Relaxed crystal structures

KCN (Cc), relaxed in r2SCAN:
{"group": "Cc", "cell": {"a": 7.413, "b": 4.648, "c": 8.294, "beta": 108.94}, "sites": [["K", "4a", 0, 0.1926, 0], ["C", "4a", 0.2288, 0.3247, 0.7086], ["N", "4a", 0.2666, 0.146, 0.8134]]}

KCN (R3m), relaxed in r2SCAN:
{"group": "R3m", "cell": {"a": 5.322, "c": 7.079}, "sites": [["K", "3a", 0, 0, 0], ["C", "3a", 0, 0, 0.4316], ["N", "3a", 0, 0, 0.5968]]}

KCN (P41), relaxed in r2SCAN:
{"group": "P4_1", "cell": {"a": 7.422, "c": 3.888}, "sites": [["K", "4a", 0.5341, 0.1821, 0.5], ["C", "4a", 0.1087, 0.0509, -0.018], ["N", "4a", 0.263, 0.1196, -0.0135]]}

KCN (P63mc), relaxed in r2SCAN:
{"group": "P6_3mc", "cell": {"a": 4.763, "c": 9.446}, "sites": [["K", "2b", "1/3", "2/3", 0], ["C", "2b", "1/3", "2/3", 0.3089], ["N", "2b", "1/3", "2/3", 0.4328]]}

KCN (P4/mmm), relaxed in r2SCAN:
{"group": "P4/mmm", "cell": {"a": 4.057, "c": 13.545}, "sites": [["K", "2h", 0.5, 0.5, 0.1173], ["K", "2g", 0, 0, 0.3065], ["C", "1a", 0, 0, 0], ["C", "2h", 0.5, 0.5, 0.4046], ["C", "1d", 0.5, 0.5, 0.5], ["N", "2g", 0, 0, 0.0916], ["N", "2h", 0.5, 0.5, 0.315]]}

KCN (P4mm), relaxed in r2SCAN:
{"group": "P4mm", "cell": {"a": 3.605, "c": 4.582}, "sites": [["K", "1a", 0, 0, 0], ["C", "1b", 0.5, 0.5, 0.4291], ["N", "1b", 0.5, 0.5, 0.684]]}
